Relaxed structures from a DFT study of an O vacancy near the interface of amorphous HfO2 on amorphous InGa3Zn2O8

They can include metastable forms and reference structures, such as a clean host or a free molecule. Learned potentials proposed many of the starting structures, and made any amorphous part.

A periodic cell (Ga60Hf80In20O319Zn40), relaxed in HSE06:
519
Lattice="11 11 0 -11 11 0 0 0 25.96" pbc="T T T"
O -4.741 8.388 0.007
O 6.255 8.396 0.003
Ga 0.828 4.855 0.184
Ga 0.84 15.844 0.158
O 0.594 1.338 0.364
O 0.609 12.328 0.377
Ga -9.216 9.336 0.555
Ga 1.78 9.371 0.574
O 4.482 5.76 0.738
O -6.71 11.002 0.653
O 4.302 11 0.662
O 4.484 16.754 0.736
O 0.521 19.021 0.786
O 0.436 8.127 0.859
O -7.57 8.462 0.906
O 3.421 8.473 0.911
O -0.762 16.827 0.923
O -0.754 5.865 0.957
Zn -6.261 12.899 1.016
Zn 4.771 12.903 1.005
In -1.291 2.442 1.078
In -1.272 13.429 1.095
O -3.33 9.984 1.299
O 7.687 9.977 1.282
O 1.799 5.553 1.652
O -3.853 5.829 1.706
Zn -3.742 11.859 1.705
Zn 7.277 11.854 1.699
O 1.797 16.485 1.655
O -3.847 16.844 1.692
Zn -3.983 8.003 1.798
Zn 7.064 7.964 1.761
In -1.255 9.809 1.829
In 9.75 9.829 1.792
O -10.04 10.35 1.906
O 1.024 10.387 1.959
Ga -6.538 9.777 2.08
Ga 4.483 9.791 2.093
Ga -9.631 12.283 2.089
Ga 1.384 12.285 2.128
O -4.785 13.619 2.143
O 6.279 13.636 2.126
Zn -5.323 15.575 2.074
Zn 5.67 15.576 2.112
O -7.885 13.039 2.196
O 3.136 13.02 2.172
Ga 0.487 17.753 2.238
O 0.58 3.096 2.29
Ga 0.491 6.804 2.264
O -2.002 18.781 2.315
O -2.059 7.791 2.365
O 0.553 13.999 2.384
In 3.453 6.79 2.457
O -1.683 11.855 2.48
O 9.301 11.897 2.472
Ga -2.13 16.619 2.51
In 3.44 17.75 2.487
Zn 2.541 3.879 2.624
Ga -2.17 5.734 2.556
O -2.097 14.729 2.556
O -1.983 3.793 2.704
Zn 2.571 14.832 2.681
O -5.81 8.084 2.865
O 5.205 8.093 2.865
O -5.288 11.059 3.023
O 5.749 11.072 2.986
O 1.712 7.88 3.122
O 1.687 18.844 3.11
O 4.169 4.901 3.342
O -7.775 10.203 3.359
O 4.175 15.867 3.358
O 3.323 10.174 3.474
O -0.435 16.788 3.533
O -0.43 5.869 3.576
Zn -3.449 13.881 3.623
Ga -0.176 4.053 3.683
Ga -9.559 9.644 3.701
Ga 1.49 9.669 3.739
Zn -7.034 11.963 3.735
Zn 4.014 12.014 3.708
Zn 7.532 13.877 3.666
Ga 0.097 15.048 3.866
O -0.731 20.638 3.902
O -0.726 9.634 3.964
O -9.907 11.874 3.971
O 1.15 11.749 4.097
O -2.883 6.109 4.321
O -2.859 17.071 4.265
In -1.99 7.997 4.54
Ga -4.3 10.714 4.512
Ga 6.72 10.703 4.48
In 10.027 11.718 4.521
In -0.934 11.779 4.511
In -1.945 18.955 4.468
O 1.872 4.135 4.574
O 1.831 15.191 4.561
Ga 5.484 7.932 4.702
Ga -5.561 7.965 4.72
O 7.109 8.935 4.663
O -3.907 8.957 4.662
O 3.383 6.865 4.872
O 7.96 12.066 4.918
O 3.38 17.8 4.862
O -2.98 11.987 4.976
O -0.8 13.953 5.04
O 6.492 14.684 5.029
O -0.626 2.927 5.061
Ga 3.447 5.051 5.127
O -4.44 14.599 5.061
Ga 3.379 15.99 5.161
O 3.672 12.97 5.275
O -7.312 12.84 5.377
In 1.697 2.205 5.486
Ga -3.812 16.217 5.535
O 1.51 20.28 5.527
Ga -3.889 5.281 5.591
O 1.582 9.29 5.587
O 5.853 6.457 5.692
O -5.094 6.629 5.861
O -6.659 8.918 5.924
O 5.869 11.248 6.001
O -5.127 11.328 6.041
In 1.891 12.271 6.015
Ga 2.685 19.02 6.023
Ga 2.738 8.017 6.115
Zn -5.916 13.879 6.155
Zn 5.058 13.912 6.17
O 4.551 8.707 6.29
O -1.284 18.891 6.411
O -1.325 7.926 6.505
O 10.597 11.327 6.483
O -0.248 11.303 6.58
Zn 0.009 9.304 6.72
Zn 0.01 20.373 6.71
Ga -0.734 3.435 6.845
O 4.021 4.489 6.803
Ga -3.532 12.118 6.809
Ga 7.473 12.144 6.801
Ga -0.564 14.41 6.798
O 4.042 15.519 6.824
Ga -6.314 10.355 7.049
Ga 4.722 10.388 7.104
O -2.984 5.058 7.192
O -3.065 16.199 7.241
O 0.944 2.765 7.294
O -0.453 5.183 7.257
O 1.013 13.612 7.332
O -0.46 16.15 7.279
Zn 5.648 7.272 7.394
O 3.008 11.02 7.367
Zn -5.298 7.522 7.529
O -2.008 2.311 7.579
Ga -1.842 6.532 7.633
O -1.919 13.341 7.599
O 6.272 13.325 7.582
O -4.649 13.374 7.589
Ga -1.896 17.629 7.583
O 2.044 7.419 7.705
O 2.063 18.483 7.681
O 8.202 10.768 7.842
O -2.744 10.819 7.936
O -5.085 9.394 8.04
O 7.374 7.649 8.23
Ga 9.924 11.425 8.231
Ga -1.087 11.662 8.227
Zn 0.915 16.969 8.238
Zn 0.94 5.875 8.281
O -3.402 7.386 8.413
O 5.701 10.36 8.635
O 0.056 20.89 8.614
In -3.357 3.601 8.704
Ga 4.169 4.72 8.732
O 0.432 9.789 8.68
In -3.291 14.653 8.691
Ga 4.21 15.729 8.745
Ga -3.399 9.237 8.815
Zn 1.716 2.611 8.941
O -6.446 6.685 8.904
O 4.538 6.687 8.86
Ga 7.392 9.412 8.879
Ga 2.201 10.38 8.895
Ga -7.781 10.715 8.936
Zn 1.785 13.697 9.017
O -7.264 13.91 9.132
O -0.708 6.837 9.25
Zn 5.439 12.564 9.194
Zn -5.567 12.877 9.225
O 3.76 13.93 9.161
O -0.859 17.894 9.183
Ga 2.857 7.411 9.434
Ga 2.841 18.451 9.417
O -5.026 15.642 9.495
O 2.405 5.453 9.577
O 3.424 9.196 9.575
O 6.002 15.648 9.574
O 2.357 16.504 9.557
O -9.031 11.754 9.774
O -7.497 9.125 9.917
Ga -0.333 19.706 9.941
Ga -0.201 8.627 10.015
O 1.935 11.813 9.967
O 9.879 12.043 10.035
O -1.954 9.263 10.134
O -1.086 12.018 10.054
O 7.138 13.069 10.139
In -4.617 6.624 10.198
In 6.31 6.635 10.176
O 8.872 9.33 10.173
O -6.411 11.47 10.239
O -3.889 13.091 10.179
O -2.12 4.148 10.45
O -2.138 15.17 10.431
O 6.375 8.809 10.496
O -4.454 8.861 10.487
O 1.255 18.799 10.534
O 1.394 7.791 10.634
O 1.22 3.101 10.739
Ga -1.412 5.845 10.707
Ga 4.836 9.903 10.655
Ga -1.45 16.883 10.671
O 4.775 11.721 10.762
O 1.166 14.185 10.779
Ga -6.02 9.743 10.878
Zn -10.503 11.332 10.944
Ga 8.294 11.93 11.005
Ga -2.681 11.968 11.017
Zn 0.494 11.413 11.142
In -7.794 12.994 11.146
In 3.303 13.062 11.205
O -2.881 17.833 11.184
O -2.809 6.828 11.253
Ga 1.859 15.887 11.346
Ga 1.897 4.797 11.382
Zn 7.298 14.473 11.615
O 3.581 3.987 11.675
O 0.027 5.241 11.681
Ga -2.942 8.792 11.695
Ga 7.901 8.814 11.69
Zn -3.642 14.533 11.653
O 3.542 15.095 11.689
O -0.033 16.327 11.684
O 0.081 20.591 11.811
O 5.091 6.641 11.865
O -5.835 6.761 11.918
O 0.143 9.578 11.877
In -0.656 3.077 12.011
In -0.64 14.136 12.064
O -3.248 10.695 12.201
O 7.615 10.708 12.208
O 4.481 9.356 12.364
Ga 1.117 19.042 12.424
Ga 4.747 5.03 12.54
Ga 1.183 8.01 12.514
O -2.562 13.107 12.51
O 8.427 13.075 12.511
Ga 4.758 16.115 12.511
O -6.057 9.646 12.645
O 0.135 1.238 12.708
O 2.153 6.275 12.825
O 0.057 12.274 12.838
O 2.101 17.337 12.777
O -8.035 11.947 12.884
O 2.884 11.997 12.938
O -4.755 15.101 13.011
O 6.225 15.131 12.981
Zn 5.663 8.052 13.169
O 1.332 3.647 13.343
Zn -5.141 8.039 13.302
O -0.345 7.34 13.389
O -3.251 8.285 13.408
O 7.57 8.253 13.373
Zn 10.438 10.451 13.414
O 1.271 14.72 13.383
O -0.389 18.428 13.417
Zn -0.581 10.404 13.475
Zn 3.469 10.241 13.619
Zn -7.507 10.195 13.664
O -1.245 4.147 13.804
O -1.295 15.217 13.802
Hf 0.302 5.455 13.858
Hf 0.257 16.535 13.859
O 2.178 19.641 13.951
Hf 1.637 1.866 14.092
O 2.14 8.588 14.076
Hf -3.553 11.764 14.105
Hf 7.436 11.783 14.08
Hf 1.622 12.952 14.12
O 4.31 5.215 14.38
O 4.303 16.273 14.355
Zn -2.065 18.504 14.505
Zn -1.987 7.438 14.573
Hf 3.201 6.897 14.723
O -2.043 10.667 14.744
O 8.979 10.685 14.687
O -5.225 12.997 14.732
O 5.765 13.021 14.712
Hf 3.193 17.954 14.684
O -6.048 7.928 14.997
O 4.933 7.923 14.97
O -10.419 10.792 15.021
Hf 5.705 15.01 15.046
O 0.536 10.736 15.078
Hf -5.269 14.984 15.069
O -4.827 10.604 15.329
O 6.146 10.605 15.274
O -2.478 13.118 15.335
O 8.508 13.116 15.335
O 1.673 16.729 15.343
O 1.683 5.642 15.372
O -7.699 10.586 15.549
O 3.305 10.598 15.517
O -7.91 13.428 15.49
O 3.097 13.484 15.505
O -3.685 5.029 15.585
O -0.907 5.926 15.593
O -3.684 16.037 15.612
O -0.914 16.94 15.612
O 0.465 2.165 15.74
Hf -1.874 4.076 15.786
O 0.49 13.122 15.799
Hf -1.871 15.091 15.796
Hf -1.023 11.828 16.119
Hf 9.981 11.844 16.085
Hf -6.363 11.962 16.131
Hf 4.632 11.98 16.108
O -3.02 18.894 16.141
O -3.029 7.87 16.177
Hf 1.601 9.429 16.153
Hf -9.424 9.461 16.178
Hf 6.182 8.838 16.424
Hf -4.812 8.841 16.47
O 2.724 7.646 16.611
O 2.737 18.718 16.576
O 0.007 8.087 16.712
O 0.012 19.094 16.707
O -0.04 4.093 17.036
O 5.416 14.938 17.043
O -0.037 15.089 17.034
Hf 1.851 2.979 17.132
Hf 0.682 6.174 17.07
O -5.587 14.934 17.058
Hf 0.671 17.176 17.064
Hf 1.858 13.972 17.165
O -0.898 10.364 17.517
O 10.137 10.37 17.473
O -5.507 7.165 17.58
O 5.503 7.161 17.553
O -5.04 12.194 17.639
O 5.96 12.189 17.615
O -2.546 4.26 17.709
O -2.544 15.256 17.719
Hf -1.853 19.48 17.736
Hf -4.146 5.591 17.814
Hf -1.855 8.474 17.758
Hf -4.148 16.589 17.821
O -1.455 1.816 17.866
O -6.058 9.697 17.938
O -3.509 9.661 17.942
O 4.96 9.68 17.923
O 7.504 9.678 17.897
O -8.86 10.1 17.904
O 2.179 10.067 17.894
O -1.452 12.814 17.892
O 3.512 12.849 17.883
O -7.492 12.862 17.887
O 2.173 4.813 18.01
O 2.173 15.829 17.994
Hf -7.309 8.062 18.44
Hf 3.697 8.058 18.443
O 1.065 1.785 18.549
O 1.077 12.77 18.579
O -2.755 6.82 18.692
O -2.752 17.83 18.675
Hf -5.725 13.819 18.822
Hf 5.284 13.814 18.808
Hf -0.93 3.631 18.888
O -0.239 5.748 18.904
Hf -0.933 14.63 18.896
O -0.243 16.748 18.902
O 1.67 7.502 19.003
O 1.666 18.507 18.98
Hf -4.596 10.922 19.235
Hf 6.409 10.912 19.21
Hf 10.073 11.403 19.236
Hf -0.93 11.4 19.267
Hf -8.332 11.505 19.32
Hf 2.68 11.48 19.314
O 6.103 15.724 19.439
O -4.895 15.723 19.45
O -0.861 19.426 19.54
O -0.862 8.414 19.558
O 3.842 6.415 19.661
O 3.831 17.419 19.663
O -4.09 13.074 19.819
O 6.917 13.074 19.803
Hf 1.778 5.61 19.919
Hf 1.777 16.618 19.911
O -6.382 11.928 19.998
O 4.631 11.917 19.983
O -7.743 9.402 20.092
O 3.275 9.396 20.097
O -2.643 10.797 20.129
O 8.365 10.788 20.103
O -10.224 10.779 20.163
O 0.783 10.761 20.169
O 0.727 3.892 20.327
O -2.127 4.503 20.268
O 0.741 14.89 20.314
O -2.127 15.507 20.274
O -1.12 2.059 20.437
Hf -1.544 6.489 20.445
O -6.819 14.436 20.443
O 4.192 14.428 20.434
Hf -1.541 17.491 20.439
Hf 0.969 8.753 20.516
O -1.111 13.065 20.452
Hf 0.968 19.766 20.505
O -4.87 9.747 20.946
O 6.144 9.741 20.926
O -8.649 12.6 21.132
O 2.372 12.578 21.133
Hf 4.721 5.318 21.194
Hf 4.72 16.313 21.187
O 0.403 6.78 21.274
O -2.949 7.682 21.321
Hf -3.426 14.28 21.277
Hf 7.578 14.277 21.268
O 0.406 17.784 21.257
O -2.936 18.682 21.323
Hf 0.549 2.283 21.527
Hf 0.575 13.278 21.518
O 2.65 5.599 21.748
O 2.646 16.588 21.741
Hf -2.907 9.623 21.809
Hf 8.106 9.626 21.796
Hf -6.641 9.048 21.874
Hf 4.376 9.05 21.87
O -0.742 9.47 21.936
O -0.728 20.48 21.922
O -4.385 4.913 21.988
O -5.728 7.18 22.005
O 5.278 7.182 22.006
Hf -6.807 13.006 22.007
Hf 4.206 13 22.002
O -4.386 15.915 21.997
O 2.271 19.433 22.144
O 2.274 8.437 22.151
O -1.888 5.722 22.476
O -6.791 10.965 22.531
O 4.242 10.963 22.534
O -4.801 13.161 22.511
O 6.214 13.153 22.506
O -1.883 16.716 22.487
O -2.324 2.82 22.915
Hf -3.789 6.686 22.942
O -2.327 13.8 22.911
O -6.79 14.968 22.909
O 4.221 14.964 22.902
Hf -3.782 17.687 22.945
O 0.455 3.469 23.129
Hf 1.616 6.771 23.075
O 0.468 14.451 23.119
Hf 1.615 17.761 23.067
O 0.421 0.935 23.232
O 0.422 11.923 23.228
O -3.845 8.716 23.473
O 7.144 8.729 23.454
O -2.347 10.747 23.49
O 8.671 10.736 23.488
Hf -0.361 10.151 23.739
Hf -0.337 21.145 23.735
Hf -1.361 4.371 23.846
Hf -1.345 15.339 23.833
O 0.309 19.195 23.949
O 0.325 8.213 23.984
O -6.745 8.924 24.018
O 4.254 8.925 24.018
O -7.857 12.713 24.029
O 3.157 12.704 24.019
O 3.077 6.36 24.412
Hf -3.926 13.222 24.407
Hf 7.08 13.225 24.402
O 3.081 17.357 24.403
O 0.283 5.796 24.511
O -5.237 5.968 24.464
O 5.757 5.969 24.465
O 0.283 16.779 24.489
Hf -7.095 10.86 24.564
Hf 3.919 10.861 24.567
Hf 1.249 2.191 24.66
O -2.561 6.633 24.733
O -4.935 11.323 24.684
O 6.084 11.323 24.694
Hf 1.258 13.163 24.666
O -2.586 17.674 24.737
Hf 4.116 4.49 24.786
Hf 4.118 15.488 24.781
O -2.994 3.963 25.024
O -9.09 10.287 24.965
O 1.927 10.307 24.982
O -2.992 14.967 25.001
Hf -3.531 9.948 25.133
Hf 7.481 9.938 25.118
Hf -0.835 7.363 25.39
Hf -6.398 7.455 25.368
Hf 4.604 7.46 25.36
O -5.603 14.021 25.418
O 5.401 14.015 25.41
Hf -0.83 18.349 25.376
O -0.366 3.509 25.526
O 2.299 3.83 25.482
O -1.434 9.416 25.499
O -0.349 14.483 25.515
O 2.306 14.817 25.455
O -1.402 20.415 25.5
Zn -3.816 5.512 25.797
Zn -3.803 16.507 25.786
O -2.807 12.337 25.891
O 8.211 12.348 25.885
